Relaxed crystal structures

BaInSb (P4/nmm), relaxed in r2SCAN+rVV10:
{"group": "P4/nmm", "origin": 2, "cell": {"a": 4.893, "c": 9.962}, "sites": [["Ba", "2c", 0.25, 0.25, 0.8252], ["Sb", "2c", 0.25, 0.25, 0.1769], ["In", "2c", 0.25, 0.25, 0.453]]}

Na3In2Sb3 (Cmcm), relaxed in r2SCAN+rVV10:
{"group": "Cmcm", "cell": {"a": 4.56, "b": 13.803, "c": 15.211}, "sites": [["Na", "4c", 0, 0.2166, 0.25], ["Na", "8f", 0, 0.4623, 0.1219], ["In", "8f", 0, 0.2458, 0.5954], ["Sb", "4c", 0, 0.8761, 0.25], ["Sb", "8f", 0, 0.1263, 0.0617]]}

Na3In2Sb3 (P21/m), no spin, relaxed in r2SCAN+rVV10:
{"group": "P2_1/m", "cell": {"a": 4.571, "b": 15.141, "c": 7.149, "beta": 105.16}, "sites": [["Na", "2e", 0.7611, 0.25, 0.9247], ["Na", "4f", 1.0093, 0.1216, 0.4213], ["In", "4f", 0.2761, 0.0951, 0.0035], ["Sb", "2e", 0.4187, 0.25, 0.2462], ["Sb", "4f", 0.6766, 0.0602, 0.749]]}

KInSb (P63/mmc), no spin, relaxed in r2SCAN+rVV10:
{"group": "P6_3/mmc", "cell": {"a": 4.753, "c": 22.059}, "sites": [["K", "4f", "1/3", "2/3", 0.5549], ["In", "4e", 0, 0, 0.1866], ["Sb", "4f", "1/3", "2/3", 0.1367]]}

Rb3In2Sb3 (Cmcm), relaxed in r2SCAN:
{"group": "Cmcm", "cell": {"a": 4.827, "b": 15.121, "c": 16.664}, "sites": [["Rb", "4c", 0, 0.1519, 0.25], ["Rb", "8f", 0, 0.4407, 0.1098], ["In", "8f", 0, 0.2572, 0.5945], ["Sb", "4c", 0, 0.8345, 0.25], ["Sb", "8f", 0, 0.1407, 0.046]]}
